Relaxed structures from a DFT study of Sn on Ga's site next to a vacancy of N in GaN (P63mc)

They can include metastable forms and reference structures, such as a clean host or a free molecule. Learned potentials proposed many of the starting structures, and made any amorphous part.

A periodic cell (Ga77N77Sn), relaxed in HSE06:
155
Lattice="11.1438 -2.7574 5.1846 -1.592 -8.2721 10.3692 6.3679 -5.5148 -10.3692" pbc="T T T"
N 7.926 -6.417 -8.446
Ga 6.349 -7.346 -7.783
N 9.552 -7.21 -5.935
N 12.734 -7.351 -5.826
N 6.368 -7.345 -5.83
N 4.772 -4.595 -5.823
Ga 6.398 -9.18 -5.176
Ga 4.778 -6.433 -5.185
Ga 7.947 -6.387 -5.218
Ga 11.159 -6.386 -5.219
Ga 9.564 -8.971 -5.112
N 7.933 -6.381 -3.264
N 11.177 -6.379 -3.267
N 6.463 -9.207 -3.208
N 12.625 -9.226 -3.199
N 15.882 -9.194 -3.231
N 4.785 -6.448 -3.23
N 3.18 -3.695 -3.235
N 6.362 -3.679 -3.233
Ga 9.561 -7.376 -2.836
Ga 4.825 -10.12 -2.581
Sn 8.305 -10.15 -2.576
Ga 14.286 -10.113 -2.583
Ga 12.707 -7.363 -2.597
Ga 15.908 -7.354 -2.593
Ga 6.391 -7.344 -2.594
Ga 4.778 -4.604 -2.597
Ga 7.963 -4.576 -2.596
Ga 11.076 -10.247 -2.495
N 9.551 -7.407 -0.761
N 6.363 -12.871 -0.643
N 4.779 -10.109 -0.633
N 11.168 -10.129 -0.562
N 14.331 -10.114 -0.632
N 6.367 -7.354 -0.639
N 12.734 -7.363 -0.644
N 3.189 -7.347 -0.624
N 4.775 -4.594 -0.642
N 7.964 -4.601 -0.641
N 11.138 -4.602 -0.646
N 3.18 -1.836 -0.643
N 7.94 -10.121 -0.498
Ga 11.121 -6.458 -0.05
Ga 7.954 -11.984 0.035
Ga 11.155 -11.976 0.03
Ga 14.342 -11.951 0.011
Ga 4.772 -11.949 0.002
Ga 3.186 -9.19 0.003
Ga 6.347 -9.18 0.031
Ga 9.572 -9.188 0.043
Ga 12.754 -9.191 0.021
Ga 7.984 -6.455 -0.043
Ga 4.782 -6.424 0.008
Ga 14.32 -6.437 -0.005
Ga 3.183 -3.675 -0.007
Ga 6.369 -3.686 0.003
Ga 9.552 -3.681 -0.001
Ga 1.572 -0.924 -0.02
N 9.571 -14.69 1.927
N 11.129 -6.456 1.921
N 7.968 -6.438 1.93
N 3.183 -3.652 1.945
N 7.96 -11.956 1.974
N 11.162 -11.952 1.974
N 14.366 -11.956 1.967
N 4.763 -11.943 1.953
N 3.179 -9.191 1.955
N 6.355 -9.18 1.979
N 9.56 -9.188 1.983
N 12.75 -9.197 1.971
N 1.602 -6.407 1.971
N 4.776 -6.414 1.966
N 6.357 -3.679 1.96
N 9.542 -3.68 1.954
Ga 3.177 -1.794 2.527
Ga 6.355 -12.86 2.59
Ga 9.562 -12.863 2.597
Ga 12.759 -12.873 2.601
Ga 4.767 -10.107 2.601
Ga 7.955 -10.106 2.592
Ga 11.157 -10.11 2.606
Ga 14.342 -10.114 2.606
Ga 3.189 -7.35 2.589
Ga 12.727 -7.356 2.586
Ga 6.37 -7.338 2.594
Ga 9.548 -7.35 2.603
Ga 1.615 -4.568 2.624
Ga 4.754 -4.572 2.618
Ga 7.948 -4.6 2.59
Ga 11.124 -4.624 2.577
Ga 6.369 -1.839 2.589
N 14.326 -15.626 4.547
N 6.356 -12.826 4.535
N 9.566 -12.823 4.54
N 1.588 -10.113 4.543
N 4.772 -10.1 4.549
N 7.96 -10.091 4.546
N 3.191 -7.358 4.538
N 6.363 -7.332 4.548
N 12.732 -7.343 4.542
N 11.124 -4.603 4.536
N 12.741 -12.866 4.552
N 11.154 -10.092 4.558
N 9.548 -7.34 4.556
N 1.644 -4.56 4.601
N 4.722 -4.553 4.589
N 7.932 -4.588 4.554
Ga 12.733 -14.707 5.186
Ga 4.766 -11.935 5.186
Ga 7.959 -11.93 5.176
Ga 11.156 -11.929 5.187
Ga 3.179 -9.194 5.181
Ga 6.364 -9.178 5.181
Ga 9.552 -9.18 5.186
Ga 12.743 -9.174 5.196
Ga 1.6 -6.442 5.154
Ga 4.764 -6.415 5.183
Ga 7.954 -6.426 5.194
Ga 11.144 -6.433 5.195
Ga 6.331 -3.672 5.205
Ga 9.534 -3.678 5.181
N 12.721 -14.719 7.14
N 7.964 -11.937 7.131
N 11.154 -11.928 7.139
N 3.184 -9.24 7.134
N 6.378 -9.21 7.137
N 9.556 -9.178 7.142
N 1.573 -6.585 7.097
N 4.796 -6.517 7.133
N 7.963 -6.435 7.15
N 11.154 -6.43 7.153
Ga 12.729 -12.872 7.774
Ga 9.557 -12.843 7.77
Ga 1.582 -10.133 7.77
Ga 4.785 -10.127 7.775
Ga 7.972 -10.11 7.776
Ga 11.151 -10.095 7.772
Ga -0.027 -7.399 7.775
Ga 3.198 -7.425 7.771
Ga 6.394 -7.386 7.784
Ga 9.563 -7.344 7.788
N 4.787 -10.119 9.728
N 7.97 -10.112 9.733
N 11.144 -10.11 9.722
N 3.188 -7.356 9.728
N 6.383 -7.362 9.741
N 9.575 -7.346 9.748
Ga 11.138 -11.956 10.364
Ga 3.193 -9.199 10.354
Ga 6.377 -9.201 10.374
Ga 9.56 -9.19 10.371
N 11.124 -11.987 12.318
N 6.373 -9.194 12.326
N 9.555 -9.196 12.326
Ga 7.959 -10.114 12.963

A periodic cell (Ga77N77Sn, charge +2), relaxed in HSE06:
155
Lattice="11.1438 -2.7574 5.1846 -1.592 -8.2721 10.3692 6.3679 -5.5148 -10.3692" pbc="T T T"
N 7.964 -6.431 -8.406
Ga 6.368 -7.352 -7.781
N 6.366 -7.355 -5.824
N 9.555 -7.356 -5.797
N 12.744 -7.355 -5.827
N 4.783 -4.598 -5.824
Ga 6.359 -9.196 -5.197
Ga 4.781 -6.434 -5.185
Ga 7.942 -6.423 -5.226
Ga 11.167 -6.422 -5.226
N 6.357 -9.191 -3.24
N 9.551 -9.221 -3.232
N 12.745 -9.19 -3.237
N 15.923 -9.19 -3.229
N 4.775 -6.433 -3.229
N 7.95 -6.434 -3.226
N 11.155 -6.434 -3.227
N 3.183 -3.677 -3.229
N 6.369 -3.68 -3.227
Ga 9.553 -7.362 -2.891
Ga 4.762 -10.116 -2.599
Ga 7.925 -10.132 -2.628
Ga 11.177 -10.133 -2.625
Ga 14.34 -10.115 -2.595
Ga 6.35 -7.364 -2.605
Ga 12.756 -7.362 -2.604
Ga 15.925 -7.353 -2.596
Ga 4.777 -4.595 -2.59
Ga 7.961 -4.583 -2.602
N 7.925 -10.1 -0.664
N 11.177 -10.102 -0.662
N 6.372 -12.86 -0.637
N 4.76 -10.113 -0.645
N 14.341 -10.114 -0.641
N 3.175 -7.356 -0.641
N 6.357 -7.362 -0.644
N 12.746 -7.362 -0.643
N 4.777 -4.595 -0.635
N 7.97 -4.609 -0.641
N 11.131 -4.612 -0.641
N 3.186 -1.835 -0.634
Sn 9.551 -8.921 -0.098
Ga 4.773 -11.952 -0.001
Ga 7.964 -11.952 0.003
Ga 11.14 -11.955 0.004
Ga 14.329 -11.954 -0.002
Ga 6.322 -9.203 0.007
Ga 12.777 -9.202 0.008
Ga 4.737 -6.427 0.005
Ga 14.365 -6.426 0.006
Ga 3.183 -3.669 0.008
Ga 6.35 -3.654 0.003
Ga 1.598 -0.913 0.007
Ga 11.316 -6.35 0.079
Ga 7.786 -6.349 0.077
N 9.552 -14.702 1.96
N 4.776 -11.947 1.952
N 7.962 -11.938 1.951
N 11.14 -11.938 1.951
N 14.322 -11.948 1.951
N 3.181 -9.192 1.953
N 6.365 -9.191 1.951
N 9.551 -9.164 1.986
N 12.736 -9.188 1.953
N 1.59 -6.437 1.955
N 4.777 -6.437 1.953
N 7.96 -6.433 1.968
N 11.144 -6.432 1.971
N 3.186 -3.676 1.964
N 6.372 -3.678 1.952
N 9.553 -3.677 1.96
Ga 6.367 -12.861 2.586
Ga 9.552 -12.86 2.588
Ga 12.733 -12.866 2.59
Ga 4.767 -10.114 2.596
Ga 7.945 -10.113 2.602
Ga 11.155 -10.114 2.602
Ga 14.328 -10.117 2.592
Ga 3.178 -7.357 2.592
Ga 6.348 -7.367 2.613
Ga 12.756 -7.363 2.617
Ga 9.552 -7.332 2.646
Ga 1.589 -4.6 2.588
Ga 4.779 -4.598 2.589
Ga 7.962 -4.572 2.613
Ga 11.145 -4.571 2.617
Ga 3.186 -1.837 2.592
Ga 6.372 -1.833 2.586
N 14.329 -15.626 4.546
N 6.37 -12.861 4.545
N 9.552 -12.861 4.545
N 12.729 -12.867 4.544
N 1.589 -10.113 4.547
N 4.776 -10.109 4.548
N 7.961 -10.107 4.547
N 11.14 -10.106 4.547
N 3.183 -7.356 4.544
N 1.585 -4.605 4.545
N 4.785 -4.604 4.545
N 6.372 -7.356 4.551
N 12.737 -7.35 4.556
N 9.554 -7.343 4.568
N 7.964 -4.597 4.552
N 11.148 -4.592 4.557
Ga 3.184 -3.708 5.137
Ga 12.743 -14.703 5.182
Ga 14.315 -11.952 5.185
Ga 4.779 -11.943 5.184
Ga 7.961 -11.944 5.182
Ga 11.145 -11.945 5.184
Ga 3.187 -9.191 5.186
Ga 6.367 -9.194 5.191
Ga 9.55 -9.191 5.192
Ga 12.73 -9.191 5.19
Ga 1.589 -6.445 5.177
Ga 4.775 -6.445 5.181
Ga 7.955 -6.431 5.2
Ga 11.149 -6.427 5.201
Ga 6.374 -3.676 5.177
Ga 9.554 -3.672 5.191
N 12.737 -14.706 7.139
N 7.96 -11.953 7.141
N 11.141 -11.953 7.14
N 3.182 -9.194 7.139
N 6.368 -9.196 7.141
N 9.55 -9.194 7.14
N 1.589 -6.444 7.132
N 4.776 -6.444 7.134
N 7.958 -6.435 7.145
N 11.144 -6.434 7.147
Ga 9.551 -12.856 7.767
Ga 12.737 -12.867 7.775
Ga 1.594 -10.109 7.783
Ga 4.775 -10.108 7.775
Ga 7.959 -10.108 7.778
Ga 11.141 -10.11 7.773
Ga -0.004 -7.355 7.779
Ga 3.183 -7.357 7.774
Ga 6.37 -7.36 7.778
Ga 9.55 -7.356 7.777
N 4.777 -10.106 9.731
N 7.958 -10.12 9.732
N 11.137 -10.116 9.727
N 9.548 -7.359 9.729
N 3.184 -7.344 9.729
N 6.364 -7.348 9.731
Ga 7.96 -11.94 10.386
Ga 11.161 -11.933 10.374
Ga 3.183 -9.186 10.371
Ga 6.369 -9.187 10.369
Ga 9.548 -9.193 10.369
N 11.142 -11.953 12.323
N 6.368 -9.188 12.321
N 9.551 -9.194 12.322
Ga 7.958 -10.102 12.964

A periodic cell (Ga77N77Sn, charge +2), relaxed in HSE06:
155
Lattice="11.1438 -2.7574 5.1846 -1.592 -8.2721 10.3692 6.3679 -5.5148 -10.3692" pbc="T T T"
N 7.955 -6.427 -8.419
Ga 6.364 -7.345 -7.79
N 12.734 -7.356 -5.821
N 6.363 -7.344 -5.833
N 9.547 -7.346 -5.819
N 4.774 -4.593 -5.825
Ga 6.332 -9.174 -5.22
Ga 4.769 -6.424 -5.188
Ga 7.943 -6.424 -5.198
Ga 11.155 -6.432 -5.194
N 6.359 -9.16 -3.256
N 12.715 -9.19 -3.233
N 15.913 -9.187 -3.235
N 11.138 -6.457 -3.233
N 4.764 -6.425 -3.234
N 7.947 -6.433 -3.236
N 3.178 -3.676 -3.227
N 6.36 -3.681 -3.233
Sn 8.193 -9.977 -2.69
Ga 4.774 -10.118 -2.589
Ga 14.35 -10.118 -2.589
Ga 12.744 -7.351 -2.575
Ga 6.337 -7.323 -2.585
Ga 15.919 -7.349 -2.594
Ga 4.766 -4.589 -2.587
Ga 7.948 -4.564 -2.587
Ga 11.301 -10.219 -2.514
Ga 9.539 -7.164 -2.513
N 6.374 -12.86 -0.642
N 4.786 -10.109 -0.643
N 7.984 -10.099 -0.607
N 11.145 -10.112 -0.622
N 14.323 -10.111 -0.64
N 3.185 -7.357 -0.637
N 6.37 -7.353 -0.641
N 9.553 -7.354 -0.621
N 12.735 -7.355 -0.631
N 4.775 -4.596 -0.63
N 7.962 -4.6 -0.638
N 11.143 -4.602 -0.638
N 3.184 -1.839 -0.631
Ga 7.962 -11.964 0.009
Ga 11.143 -11.974 0.023
Ga 14.323 -11.951 0.003
Ga 4.777 -11.948 0
Ga 6.358 -9.185 0.009
Ga 12.754 -9.18 0.024
Ga 4.77 -6.437 -0.002
Ga 7.941 -6.424 0.023
Ga 11.164 -6.424 0.026
Ga 14.332 -6.431 0.005
Ga 3.182 -3.678 0.001
Ga 6.369 -3.675 -0.002
Ga 9.553 -3.676 0.004
Ga 1.59 -0.915 -0.008
Ga 9.57 -9.183 0.055
N 9.557 -14.703 1.955
N 4.774 -11.949 1.951
N 7.963 -11.948 1.955
N 11.147 -11.949 1.962
N 14.336 -11.949 1.953
N 3.185 -9.2 1.95
N 6.372 -9.195 1.954
N 9.56 -9.188 1.977
N 12.735 -9.192 1.964
N 1.591 -6.447 1.954
N 4.78 -6.444 1.953
N 7.962 -6.435 1.963
N 11.145 -6.433 1.966
N 3.182 -3.679 1.981
N 6.374 -3.677 1.955
N 9.555 -3.676 1.955
Ga 1.566 -4.613 2.545
Ga 6.365 -12.86 2.59
Ga 9.554 -12.865 2.597
Ga 12.743 -12.871 2.596
Ga 4.777 -10.114 2.591
Ga 7.961 -10.112 2.6
Ga 11.15 -10.114 2.609
Ga 14.325 -10.114 2.597
Ga 3.187 -7.366 2.581
Ga 6.372 -7.361 2.596
Ga 12.737 -7.352 2.605
Ga 9.555 -7.347 2.609
Ga 4.797 -4.611 2.553
Ga 7.968 -4.594 2.595
Ga 11.146 -4.589 2.596
Ga 3.182 -1.814 2.552
Ga 6.374 -1.837 2.589
N 14.331 -15.623 4.544
N 6.369 -12.868 4.546
N 12.739 -12.872 4.546
N 1.591 -10.113 4.545
N 4.779 -10.114 4.544
N 7.962 -10.114 4.548
N 3.19 -7.363 4.538
N 6.369 -7.356 4.549
N 1.567 -4.611 4.545
N 11.144 -4.592 4.548
N 9.551 -12.874 4.551
N 11.144 -10.116 4.554
N 9.55 -7.353 4.555
N 12.735 -7.355 4.56
N 4.782 -4.607 4.551
N 7.956 -4.596 4.55
Ga 3.176 -3.683 4.887
Ga 1.59 -6.476 5.149
Ga 12.741 -14.706 5.183
Ga 11.148 -11.954 5.182
Ga 14.329 -11.954 5.182
Ga 4.773 -11.949 5.18
Ga 7.961 -11.949 5.184
Ga 3.186 -9.206 5.179
Ga 6.37 -9.2 5.182
Ga 9.552 -9.194 5.185
Ga 12.736 -9.199 5.181
Ga 4.777 -6.458 5.173
Ga 7.959 -6.436 5.184
Ga 11.14 -6.43 5.18
Ga 6.378 -3.671 5.174
Ga 9.552 -3.672 5.178
N 12.727 -14.714 7.138
N 7.96 -11.958 7.14
N 11.144 -11.96 7.136
N 3.185 -9.207 7.135
N 6.368 -9.204 7.136
N 9.549 -9.196 7.138
N 1.614 -6.458 7.113
N 4.772 -6.45 7.134
N 7.952 -6.434 7.139
N 11.134 -6.43 7.139
Ga 12.739 -12.873 7.776
Ga 9.559 -12.849 7.782
Ga 1.588 -10.115 7.781
Ga 4.776 -10.118 7.778
Ga 7.963 -10.116 7.778
Ga 11.137 -10.12 7.768
Ga -0.008 -7.351 7.78
Ga 3.193 -7.397 7.784
Ga 6.39 -7.386 7.782
Ga 9.545 -7.36 7.769
N 4.778 -10.112 9.731
N 7.961 -10.114 9.73
N 11.137 -10.118 9.724
N 3.186 -7.355 9.729
N 6.365 -7.355 9.73
N 9.542 -7.356 9.724
Ga 11.145 -11.954 10.371
Ga 3.188 -9.199 10.368
Ga 6.371 -9.198 10.371
Ga 9.549 -9.195 10.365
N 11.148 -11.942 12.324
N 6.371 -9.192 12.323
N 9.559 -9.187 12.318
Ga 7.963 -10.109 12.96

A periodic cell (Ga77N77Sn, charge +1, net moment 1 μB), relaxed in HSE06:
155
Lattice="11.1438 -2.7574 5.1846 -1.592 -8.2721 10.3692 6.3679 -5.5148 -10.3692" pbc="T T T"
N 7.942 -6.421 -8.431
Ga 6.355 -7.344 -7.787
N 9.547 -7.284 -5.87
N 12.732 -7.355 -5.82
N 6.366 -7.345 -5.831
N 4.774 -4.593 -5.824
Ga 6.363 -9.177 -5.197
Ga 4.773 -6.428 -5.187
Ga 7.942 -6.403 -5.204
Ga 11.155 -6.411 -5.202
N 6.421 -9.183 -3.233
N 12.658 -9.214 -3.212
N 15.893 -9.191 -3.232
N 4.773 -6.435 -3.232
N 7.93 -6.39 -3.249
N 11.149 -6.425 -3.246
N 3.178 -3.684 -3.231
N 6.358 -3.675 -3.233
Sn 8.282 -10.044 -2.651
Ga 4.806 -10.117 -2.586
Ga 14.312 -10.117 -2.585
Ga 12.722 -7.363 -2.583
Ga 15.913 -7.352 -2.593
Ga 6.362 -7.333 -2.591
Ga 9.531 -7.263 -2.648
Ga 4.772 -4.595 -2.592
Ga 7.951 -4.561 -2.589
Ga 11.169 -10.239 -2.505
N 9.552 -7.373 -0.685
N 6.372 -12.861 -0.644
N 4.786 -10.108 -0.639
N 7.973 -10.098 -0.568
N 11.162 -10.121 -0.583
N 14.328 -10.112 -0.635
N 3.188 -7.353 -0.63
N 12.734 -7.359 -0.635
N 6.369 -7.35 -0.64
N 4.775 -4.594 -0.636
N 7.961 -4.595 -0.637
N 11.141 -4.601 -0.641
N 3.182 -1.836 -0.637
Ga 7.963 -11.965 0.014
Ga 11.152 -11.975 0.029
Ga 14.333 -11.951 0.008
Ga 4.776 -11.947 -0.001
Ga 3.187 -9.194 -0.001
Ga 6.358 -9.18 0.014
Ga 12.756 -9.187 0.025
Ga 4.776 -6.429 0.003
Ga 7.961 -6.434 -0.007
Ga 11.145 -6.437 -0.008
Ga 14.326 -6.434 0
Ga 3.182 -3.675 -0.004
Ga 6.367 -3.678 0.004
Ga 9.552 -3.677 0.004
Ga 1.583 -0.916 -0.014
Ga 9.578 -9.182 0.053
N 9.561 -14.697 1.944
N 7.965 -6.434 1.948
N 11.138 -6.441 1.946
N 11.156 -11.952 1.971
N 14.354 -11.953 1.961
N 4.768 -11.946 1.951
N 7.963 -11.948 1.959
N 3.182 -9.197 1.951
N 6.366 -9.187 1.961
N 9.562 -9.185 1.982
N 12.743 -9.193 1.97
N 1.596 -6.43 1.96
N 4.778 -6.428 1.96
N 3.181 -3.666 1.96
N 6.363 -3.677 1.961
N 9.548 -3.677 1.957
Ga 3.178 -1.807 2.543
Ga 6.362 -12.857 2.588
Ga 9.557 -12.863 2.597
Ga 12.753 -12.872 2.599
Ga 4.774 -10.11 2.593
Ga 7.959 -10.107 2.596
Ga 11.155 -10.112 2.608
Ga 14.334 -10.114 2.602
Ga 3.188 -7.36 2.583
Ga 12.732 -7.353 2.597
Ga 6.372 -7.349 2.594
Ga 9.552 -7.345 2.608
Ga 1.59 -4.592 2.577
Ga 4.771 -4.592 2.587
Ga 7.957 -4.595 2.595
Ga 11.137 -4.602 2.588
Ga 6.37 -1.837 2.592
N 14.329 -15.623 4.547
N 9.556 -12.852 4.546
N 6.364 -12.847 4.539
N 1.589 -10.114 4.544
N 4.777 -10.107 4.545
N 7.962 -10.103 4.547
N 3.191 -7.363 4.535
N 6.367 -7.345 4.546
N 11.135 -4.595 4.543
N 12.741 -12.87 4.55
N 11.149 -10.105 4.557
N 9.55 -7.345 4.556
N 12.733 -7.349 4.551
N 1.598 -4.592 4.563
N 4.745 -4.582 4.575
N 7.941 -4.591 4.554
Ga 1.594 -6.465 5.146
Ga 3.17 -3.589 5.066
Ga 12.736 -14.708 5.186
Ga 4.77 -11.941 5.182
Ga 7.96 -11.939 5.181
Ga 11.151 -11.944 5.184
Ga 3.183 -9.202 5.179
Ga 6.368 -9.19 5.182
Ga 9.553 -9.187 5.186
Ga 12.74 -9.188 5.187
Ga 4.772 -6.443 5.179
Ga 7.957 -6.431 5.191
Ga 11.142 -6.429 5.187
Ga 6.351 -3.673 5.195
Ga 9.542 -3.675 5.181
N 12.72 -14.72 7.14
N 7.963 -11.948 7.136
N 11.147 -11.949 7.137
N 3.184 -9.221 7.134
N 6.375 -9.21 7.137
N 9.554 -9.187 7.14
N 1.6 -6.511 7.099
N 4.794 -6.498 7.132
N 7.959 -6.435 7.145
N 11.144 -6.429 7.144
Ga 9.556 -12.851 7.777
Ga 12.733 -12.875 7.775
Ga 1.586 -10.122 7.776
Ga 4.779 -10.119 7.777
Ga 7.969 -10.114 7.778
Ga 11.143 -10.11 7.768
Ga -0.011 -7.367 7.775
Ga 3.198 -7.408 7.776
Ga 6.396 -7.39 7.785
Ga 9.555 -7.352 7.778
N 4.781 -10.114 9.732
N 7.966 -10.112 9.732
N 11.139 -10.116 9.721
N 3.189 -7.354 9.728
N 6.376 -7.359 9.738
N 9.559 -7.351 9.736
Ga 11.142 -11.955 10.367
Ga 3.189 -9.197 10.363
Ga 6.374 -9.2 10.374
Ga 9.555 -9.192 10.368
N 11.138 -11.959 12.322
N 6.371 -9.194 12.327
N 9.559 -9.19 12.322
Ga 7.962 -10.11 12.963
